Relaxed structures from a DFT study of the reaction Ge2H6(g) + H* → GeH3* + GeH4(g) (exchange with a surface group; the molecule's Ge atom gives one of its own H atoms to the leaving group, and takes the surface's) at a surface Si atom on H-covered Si(001)-2×1, with one Ge atom just under the site

They can include metastable forms and reference structures, such as a clean host or a free molecule. Learned potentials proposed many of the starting structures, and made any amorphous part.

A slab (Ge3H54Si111), relaxed in r2SCAN+rVV10 with the first 64 atoms held:
168
Lattice="15.3748 0 0 0 15.3748 0 0 0 27.5" pbc="T T F"
H 1.922 0.789 6
H 5.766 0.789 6
H 9.609 0.789 6
H 13.453 0.789 6
H 1.922 3.055 6
H 5.766 3.055 6
H 9.609 3.055 6
H 13.453 3.055 6
H 1.922 4.633 6
H 5.766 4.633 6
H 9.609 4.633 6
H 13.453 4.633 6
H 1.922 6.899 6
H 5.766 6.899 6
H 9.609 6.899 6
H 13.453 6.899 6
H 1.922 8.476 6
H 5.766 8.476 6
H 9.609 8.476 6
H 13.453 8.476 6
H 1.922 10.742 6
H 5.766 10.742 6
H 9.609 10.742 6
H 13.453 10.742 6
H 1.922 12.32 6
H 5.766 12.32 6
H 9.609 12.32 6
H 13.453 12.32 6
H 1.922 14.586 6
H 5.766 14.586 6
H 9.609 14.586 6
H 13.453 14.586 6
Si 1.922 1.922 6.968
Si 5.766 1.922 6.968
Si 9.609 1.922 6.968
Si 13.453 1.922 6.968
Si 1.922 5.766 6.968
Si 5.766 5.766 6.968
Si 9.609 5.766 6.968
Si 13.453 5.766 6.968
Si 1.922 9.609 6.968
Si 5.766 9.609 6.968
Si 9.609 9.609 6.968
Si 13.453 9.609 6.968
Si 1.922 13.453 6.968
Si 5.766 13.453 6.968
Si 9.609 13.453 6.968
Si 13.453 13.453 6.968
Si 0 1.922 8.327
Si 3.844 1.922 8.327
Si 7.687 1.922 8.327
Si 11.531 1.922 8.327
Si 0 5.766 8.327
Si 3.844 5.766 8.327
Si 7.687 5.766 8.327
Si 11.531 5.766 8.327
Si 0 9.609 8.327
Si 3.844 9.609 8.327
Si 7.687 9.609 8.327
Si 11.531 9.609 8.327
Si 0 13.453 8.327
Si 3.844 13.453 8.327
Si 7.687 13.453 8.327
Si 11.531 13.453 8.327
Si 3.878 0 9.685
Si 7.655 0 9.685
Si 11.564 0 9.683
Si 15.344 0 9.683
Si 3.876 3.843 9.684
Si 7.653 3.845 9.687
Si 11.562 3.842 9.681
Si 15.342 3.843 9.682
Si 3.876 7.688 9.685
Si 7.653 7.687 9.687
Si 11.562 7.688 9.683
Si 15.343 7.687 9.683
Si 3.879 11.53 9.686
Si 7.653 11.53 9.686
Si 11.563 11.532 9.681
Si 15.345 11.532 9.681
Si 1.923 0 10.958
Si 9.61 0.001 10.958
Si 1.921 3.842 10.957
Si 9.609 3.843 10.959
Si 1.921 7.688 10.96
Si 9.609 7.688 10.962
Si 1.924 11.532 10.957
Si 9.609 11.53 10.958
Si 5.767 0.001 11.13
Si 13.454 -0.001 11.121
Si 5.762 3.844 11.13
Si 13.452 3.839 11.118
Si 5.762 7.69 11.13
Si 13.452 7.687 11.121
Si 5.767 11.527 11.134
Si 13.454 11.537 11.116
Si 1.923 1.922 12.274
Si 9.611 1.922 12.276
Si 1.914 5.763 12.273
Si 9.621 5.764 12.272
Si 1.924 9.612 12.275
Si 9.61 9.611 12.278
Si 1.923 13.453 12.273
Si 9.611 13.453 12.272
Si 5.767 1.924 12.535
Si 13.455 1.919 12.522
Si 5.736 5.769 12.527
Si 13.451 5.759 12.515
Si 5.767 9.605 12.544
Si 13.455 9.617 12.511
Si 5.767 13.452 12.531
Si 13.455 13.454 12.522
Si 0.108 1.92 13.765
Si 3.732 1.923 13.771
Si 7.802 1.915 13.774
Si 11.428 1.918 13.765
Si 0.097 5.758 13.758
Si 3.717 5.764 13.778
Ge 7.783 5.765 13.806
Si 11.431 5.758 13.76
Si 0.101 9.617 13.755
Si 3.73 9.611 13.78
Si 7.805 9.617 13.784
Si 11.435 9.619 13.756
Si 0.108 13.454 13.764
Si 3.733 13.453 13.77
Si 7.801 13.452 13.768
Si 11.426 13.454 13.763
Si 0.715 -0.001 14.986
Si 3.124 0 14.988
Si 0.707 3.842 14.986
Si 3.115 3.84 14.994
Si 8.428 3.808 15.022
Si 10.833 3.837 14.991
Si 0.679 7.688 14.968
Si 3.078 7.688 14.976
Si 8.465 7.719 15.005
Si 10.861 7.693 14.974
Si 0.711 11.532 14.985
Si 3.118 11.535 14.993
Si 8.416 11.54 14.993
Si 10.824 11.533 14.985
Si 8.411 15.369 14.988
Si 10.819 15.373 14.986
H 5.759 9.427 16.327
H 0.177 -0.001 16.379
H 3.657 0 16.383
H 0.166 3.843 16.377
H 3.645 3.838 16.389
H 7.904 3.796 16.42
H 11.386 3.84 16.377
H 5.788 5.954 16.403
H 0.149 7.689 16.364
H 3.548 7.684 16.392
H 8.001 7.722 16.423
H 11.403 7.693 16.365
H 0.17 11.53 16.377
H 3.647 11.543 16.389
H 7.887 11.546 16.389
H 11.365 11.533 16.376
H 7.877 15.369 16.383
H 11.357 15.372 16.379
Ge 5.751 6.517 17.823
Ge 5.754 8.927 17.772
H 4.49 5.995 18.506
H 4.511 9.485 18.459
H 6.994 9.482 18.466
H 6.972 5.992 18.574

A slab (Ge3H54Si111), relaxed in r2SCAN+rVV10 with the first 64 atoms held:
168
Lattice="15.3748 0 0 0 15.3748 0 0 0 27.5" pbc="T T F"
H 1.922 0.789 6
H 5.766 0.789 6
H 9.609 0.789 6
H 13.453 0.789 6
H 1.922 3.055 6
H 5.766 3.055 6
H 9.609 3.055 6
H 13.453 3.055 6
H 1.922 4.633 6
H 5.766 4.633 6
H 9.609 4.633 6
H 13.453 4.633 6
H 1.922 6.899 6
H 5.766 6.899 6
H 9.609 6.899 6
H 13.453 6.899 6
H 1.922 8.476 6
H 5.766 8.476 6
H 9.609 8.476 6
H 13.453 8.476 6
H 1.922 10.742 6
H 5.766 10.742 6
H 9.609 10.742 6
H 13.453 10.742 6
H 1.922 12.32 6
H 5.766 12.32 6
H 9.609 12.32 6
H 13.453 12.32 6
H 1.922 14.586 6
H 5.766 14.586 6
H 9.609 14.586 6
H 13.453 14.586 6
Si 1.922 1.922 6.968
Si 5.766 1.922 6.968
Si 9.609 1.922 6.968
Si 13.453 1.922 6.968
Si 1.922 5.766 6.968
Si 5.766 5.766 6.968
Si 9.609 5.766 6.968
Si 13.453 5.766 6.968
Si 1.922 9.609 6.968
Si 5.766 9.609 6.968
Si 9.609 9.609 6.968
Si 13.453 9.609 6.968
Si 1.922 13.453 6.968
Si 5.766 13.453 6.968
Si 9.609 13.453 6.968
Si 13.453 13.453 6.968
Si 0 1.922 8.327
Si 3.844 1.922 8.327
Si 7.687 1.922 8.327
Si 11.531 1.922 8.327
Si 0 5.766 8.327
Si 3.844 5.766 8.327
Si 7.687 5.766 8.327
Si 11.531 5.766 8.327
Si 0 9.609 8.327
Si 3.844 9.609 8.327
Si 7.687 9.609 8.327
Si 11.531 9.609 8.327
Si 0 13.453 8.327
Si 3.844 13.453 8.327
Si 7.687 13.453 8.327
Si 11.531 13.453 8.327
Si 3.877 0 9.683
Si 7.655 0 9.683
Si 11.567 -0.001 9.681
Si 15.344 0 9.683
Si 3.874 3.843 9.684
Si 7.654 3.845 9.687
Si 11.562 3.844 9.685
Si 15.34 3.844 9.685
Si 3.874 7.687 9.684
Si 7.654 7.686 9.687
Si 11.562 7.686 9.685
Si 15.34 7.687 9.685
Si 3.877 11.531 9.683
Si 7.655 11.531 9.683
Si 11.567 11.532 9.681
Si 15.344 11.531 9.683
Si 1.923 0 10.958
Si 1.92 3.844 10.959
Si 9.609 3.848 10.963
Si 1.92 7.687 10.959
Si 9.609 7.683 10.963
Si 1.923 11.531 10.958
Si 9.612 11.533 10.953
Si 9.613 15.373 10.953
Si 5.765 0 11.125
Si 13.455 -0.001 11.122
Si 5.762 3.844 11.127
Si 13.451 3.845 11.127
Si 5.762 7.687 11.127
Si 13.451 7.686 11.127
Si 5.765 11.531 11.125
Si 13.455 11.533 11.122
Si 1.923 1.922 12.274
Si 9.617 1.918 12.267
Si 1.914 5.765 12.276
Si 9.615 5.765 12.287
Si 1.923 9.609 12.274
Si 9.617 9.613 12.267
Si 1.923 13.453 12.274
Si 9.611 13.453 12.271
Si 5.763 1.921 12.526
Si 13.456 1.919 12.523
Si 5.736 5.766 12.527
Si 13.447 5.765 12.533
Si 5.763 9.61 12.527
Si 13.456 9.612 12.522
Si 5.766 13.453 12.527
Si 13.455 13.453 12.525
Si 0.109 1.92 13.766
Si 3.734 1.922 13.77
Si 7.802 1.907 13.751
Si 11.428 1.917 13.762
Si 0.102 5.765 13.769
Si 3.72 5.765 13.776
Ge 7.773 5.766 13.825
Si 11.421 5.766 13.783
Si 0.109 9.611 13.765
Si 3.734 9.609 13.77
Si 7.802 9.625 13.752
Si 11.428 9.614 13.762
Si 0.11 13.453 13.767
Si 3.735 13.453 13.769
Si 7.799 13.453 13.764
Si 11.424 13.453 13.764
Si 0.718 0 14.987
Si 3.126 0 14.988
Si 0.71 3.842 14.987
Si 3.117 3.841 14.992
Si 8.423 3.787 15.01
Si 10.827 3.829 14.996
Si 0.709 7.689 14.986
Si 3.116 7.69 14.991
Si 8.425 7.744 15.01
Si 10.828 7.702 14.996
Si 0.717 11.532 14.987
Si 3.126 11.532 14.988
Si 8.409 11.535 14.982
Si 10.817 11.533 14.984
Si 8.409 15.37 14.981
Si 10.817 15.373 14.984
H 0.181 -0.001 16.38
H 3.661 0.002 16.382
H 7.869 0.005 16.374
H 11.352 0 16.378
H 7.885 3.706 16.399
H 0.172 3.838 16.38
H 3.647 3.838 16.388
H 11.373 3.818 16.386
H 5.96 5.739 16.433
H 0.172 7.692 16.38
H 3.643 7.693 16.388
H 11.375 7.714 16.385
H 7.89 7.825 16.401
H 0.181 11.531 16.38
H 3.66 11.532 16.382
H 7.87 11.527 16.374
H 11.352 11.534 16.377
H 9.392 5.79 17.343
Ge 6.155 5.878 17.941
H 5.607 7.236 18.366
H 5.336 4.788 18.627
Ge 8.476 5.689 18.56
H 8.744 4.349 19.236
H 8.852 6.809 19.524

A slab (Ge3H54Si111), relaxed in r2SCAN+rVV10 with the first 64 atoms held:
168
Lattice="15.3748 0 0 0 15.3748 0 0 0 27.5" pbc="T T F"
H 1.922 0.789 6
H 5.766 0.789 6
H 9.609 0.789 6
H 13.453 0.789 6
H 1.922 3.055 6
H 5.766 3.055 6
H 9.609 3.055 6
H 13.453 3.055 6
H 1.922 4.633 6
H 5.766 4.633 6
H 9.609 4.633 6
H 13.453 4.633 6
H 1.922 6.899 6
H 5.766 6.899 6
H 9.609 6.899 6
H 13.453 6.899 6
H 1.922 8.476 6
H 5.766 8.476 6
H 9.609 8.476 6
H 13.453 8.476 6
H 1.922 10.742 6
H 5.766 10.742 6
H 9.609 10.742 6
H 13.453 10.742 6
H 1.922 12.32 6
H 5.766 12.32 6
H 9.609 12.32 6
H 13.453 12.32 6
H 1.922 14.586 6
H 5.766 14.586 6
H 9.609 14.586 6
H 13.453 14.586 6
Si 1.922 1.922 6.968
Si 5.766 1.922 6.968
Si 9.609 1.922 6.968
Si 13.453 1.922 6.968
Si 1.922 5.766 6.968
Si 5.766 5.766 6.968
Si 9.609 5.766 6.968
Si 13.453 5.766 6.968
Si 1.922 9.609 6.968
Si 5.766 9.609 6.968
Si 9.609 9.609 6.968
Si 13.453 9.609 6.968
Si 1.922 13.453 6.968
Si 5.766 13.453 6.968
Si 9.609 13.453 6.968
Si 13.453 13.453 6.968
Si 0 1.922 8.327
Si 3.844 1.922 8.327
Si 7.687 1.922 8.327
Si 11.531 1.922 8.327
Si 0 5.766 8.327
Si 3.844 5.766 8.327
Si 7.687 5.766 8.327
Si 11.531 5.766 8.327
Si 0 9.609 8.327
Si 3.844 9.609 8.327
Si 7.687 9.609 8.327
Si 11.531 9.609 8.327
Si 0 13.453 8.327
Si 3.844 13.453 8.327
Si 7.687 13.453 8.327
Si 11.531 13.453 8.327
Si 3.878 0 9.685
Si 7.655 0 9.684
Si 11.565 0 9.683
Si 15.343 0 9.683
Si 3.874 3.842 9.683
Si 7.654 3.844 9.685
Si 11.564 3.843 9.683
Si 15.341 3.844 9.684
Si 3.875 7.688 9.683
Si 7.655 7.687 9.686
Si 11.563 7.688 9.684
Si 15.34 7.688 9.684
Si 3.878 11.531 9.685
Si 7.655 11.531 9.684
Si 11.565 11.531 9.683
Si 15.343 11.531 9.683
Si 1.923 0 10.958
Si 9.61 0.001 10.958
Si 1.92 3.843 10.958
Si 9.61 3.842 10.958
Si 1.92 7.688 10.958
Si 9.61 7.688 10.961
Si 1.923 11.531 10.958
Si 9.61 11.531 10.957
Si 5.767 0.001 11.128
Si 13.454 -0.001 11.124
Si 5.762 3.841 11.124
Si 13.452 3.844 11.126
Si 5.763 7.69 11.125
Si 13.452 7.687 11.127
Si 5.767 11.53 11.127
Si 13.455 11.532 11.123
Si 1.923 1.922 12.274
Si 9.611 1.922 12.276
Si 1.912 5.765 12.273
Si 9.621 5.763 12.27
Si 1.922 9.609 12.274
Si 9.611 9.612 12.276
Si 1.923 13.453 12.274
Si 9.611 13.453 12.272
Si 5.767 1.923 12.532
Si 13.455 1.92 12.525
Si 5.736 5.765 12.515
Si 13.451 5.765 12.529
Si 5.767 9.609 12.532
Si 13.455 9.612 12.525
Si 5.767 13.453 12.528
Si 13.454 13.453 12.526
Si 0.109 1.921 13.767
Si 3.734 1.922 13.769
Si 7.801 1.916 13.773
Si 11.427 1.92 13.766
Si 0.104 5.765 13.769
Si 3.72 5.765 13.767
Ge 7.779 5.762 13.796
Si 11.422 5.763 13.77
Si 0.109 9.61 13.767
Si 3.734 9.609 13.769
Si 7.801 9.619 13.772
Si 11.426 9.615 13.766
Si 0.11 13.453 13.767
Si 3.735 13.453 13.768
Si 7.8 13.453 13.765
Si 11.424 13.452 13.765
Si 0.718 0 14.987
Si 3.126 0 14.988
Si 0.713 3.843 14.987
Si 3.121 3.843 14.988
Si 8.422 3.81 15.022
Si 10.828 3.837 14.996
Si 0.713 7.688 14.988
Si 3.121 7.688 14.988
Si 8.42 7.72 15.01
Si 10.828 7.693 14.985
Si 0.718 11.531 14.987
Si 3.126 11.532 14.988
Si 8.409 11.539 14.991
Si 10.817 11.535 14.991
Si 8.409 15.369 14.987
Si 10.817 15.373 14.986
H 0.181 -0.001 16.38
H 3.661 0.001 16.382
H 0.176 3.841 16.381
H 3.658 3.848 16.382
H 7.889 3.799 16.416
H 11.384 3.832 16.381
H 0.176 7.689 16.381
H 3.658 7.684 16.381
H 7.865 7.724 16.395
H 11.403 7.691 16.362
H 0.181 11.531 16.381
H 3.661 11.532 16.382
H 7.866 11.545 16.382
H 11.361 11.542 16.381
H 7.874 15.369 16.381
H 11.354 15.372 16.379
H 9.768 5.833 17.624
H 9.509 9.596 17.588
Ge 10.025 8.875 18.83
H 11.547 8.961 18.836
H 7.783 6.503 18.938
Ge 9.303 6.584 18.869
H 9.883 5.886 20.095
H 9.493 9.6 20.062

A slab (Ge2H50Si111), relaxed in r2SCAN+rVV10 with the first 64 atoms held:
163
Lattice="15.3748 0 0 0 15.3748 0 0 0 27.5" pbc="T T F"
H 1.922 0.789 6
H 5.766 0.789 6
H 9.609 0.789 6
H 13.453 0.789 6
H 1.922 3.055 6
H 5.766 3.055 6
H 9.609 3.055 6
H 13.453 3.055 6
H 1.922 4.633 6
H 5.766 4.633 6
H 9.609 4.633 6
H 13.453 4.633 6
H 1.922 6.899 6
H 5.766 6.899 6
H 9.609 6.899 6
H 13.453 6.899 6
H 1.922 8.476 6
H 5.766 8.476 6
H 9.609 8.476 6
H 13.453 8.476 6
H 1.922 10.742 6
H 5.766 10.742 6
H 9.609 10.742 6
H 13.453 10.742 6
H 1.922 12.32 6
H 5.766 12.32 6
H 9.609 12.32 6
H 13.453 12.32 6
H 1.922 14.586 6
H 5.766 14.586 6
H 9.609 14.586 6
H 13.453 14.586 6
Si 1.922 1.922 6.968
Si 5.766 1.922 6.968
Si 9.609 1.922 6.968
Si 13.453 1.922 6.968
Si 1.922 5.766 6.968
Si 5.766 5.766 6.968
Si 9.609 5.766 6.968
Si 13.453 5.766 6.968
Si 1.922 9.609 6.968
Si 5.766 9.609 6.968
Si 9.609 9.609 6.968
Si 13.453 9.609 6.968
Si 1.922 13.453 6.968
Si 5.766 13.453 6.968
Si 9.609 13.453 6.968
Si 13.453 13.453 6.968
Si 0 1.922 8.327
Si 3.844 1.922 8.327
Si 7.687 1.922 8.327
Si 11.531 1.922 8.327
Si 0 5.766 8.327
Si 3.844 5.766 8.327
Si 7.687 5.766 8.327
Si 11.531 5.766 8.327
Si 0 9.609 8.327
Si 3.844 9.609 8.327
Si 7.687 9.609 8.327
Si 11.531 9.609 8.327
Si 0 13.453 8.327
Si 3.844 13.453 8.327
Si 7.687 13.453 8.327
Si 11.531 13.453 8.327
Si 3.878 0 9.685
Si 7.655 0 9.685
Si 11.564 0 9.684
Si 15.343 0 9.684
Si 3.874 3.843 9.683
Si 7.654 3.844 9.686
Si 11.563 3.843 9.683
Si 15.34 3.844 9.684
Si 3.874 7.688 9.683
Si 7.654 7.687 9.686
Si 11.564 7.688 9.684
Si 15.341 7.688 9.684
Si 3.878 11.531 9.685
Si 7.655 11.531 9.685
Si 11.566 11.532 9.682
Si 15.344 11.531 9.684
Si 1.923 0 10.958
Si 9.61 0.001 10.959
Si 1.92 3.843 10.958
Si 9.61 3.843 10.959
Si 1.92 7.688 10.958
Si 9.61 7.687 10.96
Si 1.923 11.531 10.959
Si 9.612 11.533 10.955
Si 5.766 0.001 11.127
Si 13.454 -0.001 11.124
Si 5.762 3.841 11.125
Si 13.451 3.843 11.126
Si 5.761 7.69 11.124
Si 13.452 7.687 11.126
Si 5.767 11.529 11.128
Si 13.455 11.533 11.123
Si 1.922 1.921 12.274
Si 9.611 1.923 12.277
Si 1.912 5.765 12.273
Si 9.621 5.765 12.271
Si 1.924 9.609 12.276
Si 9.615 9.612 12.271
Si 1.923 13.452 12.275
Si 9.611 13.453 12.273
Si 5.766 1.923 12.531
Si 13.454 1.92 12.525
Si 5.734 5.766 12.516
Si 13.449 5.764 12.528
Si 5.767 9.607 12.533
Si 13.455 9.612 12.524
Si 5.766 13.453 12.528
Si 13.454 13.452 12.527
Si 0.109 1.92 13.767
Si 3.734 1.922 13.769
Si 7.8 1.915 13.771
Si 11.426 1.92 13.768
Si 0.102 5.764 13.768
Si 3.719 5.766 13.769
Ge 7.777 5.766 13.796
Si 11.422 5.763 13.771
Si 0.108 9.611 13.765
Si 3.735 9.608 13.773
Si 7.805 9.615 13.763
Si 11.426 9.614 13.766
Si 0.11 13.452 13.767
Si 3.735 13.452 13.769
Si 7.798 13.453 13.765
Si 11.423 13.452 13.767
Si 0.717 -0.001 14.987
Si 3.126 0 14.988
Si 0.712 3.842 14.987
Si 3.12 3.842 14.989
Si 8.42 3.81 15.018
Si 10.825 3.838 14.994
Si 0.708 7.688 14.985
Si 3.114 7.687 14.989
Si 8.419 7.724 15.021
Si 10.824 7.693 14.987
Si 0.718 11.531 14.988
Si 3.126 11.531 14.99
Si 8.406 11.535 14.985
Si 10.814 11.533 14.989
Si 8.408 15.369 14.987
Si 10.816 15.373 14.987
H 0.181 -0.001 16.381
H 3.66 0.001 16.382
H 0.175 3.841 16.38
H 3.657 3.847 16.382
H 7.892 3.795 16.414
H 11.374 3.84 16.382
H 0.171 7.689 16.378
H 3.637 7.68 16.387
H 11.368 7.694 16.378
H 0.181 11.53 16.381
H 3.661 11.532 16.384
H 7.866 11.533 16.377
H 11.35 11.532 16.382
H 7.872 15.369 16.381
H 11.352 15.372 16.381
Ge 7.582 7.797 17.239
H 6.092 8.133 17.227
H 7.771 6.453 17.939
H 8.309 8.868 18.047
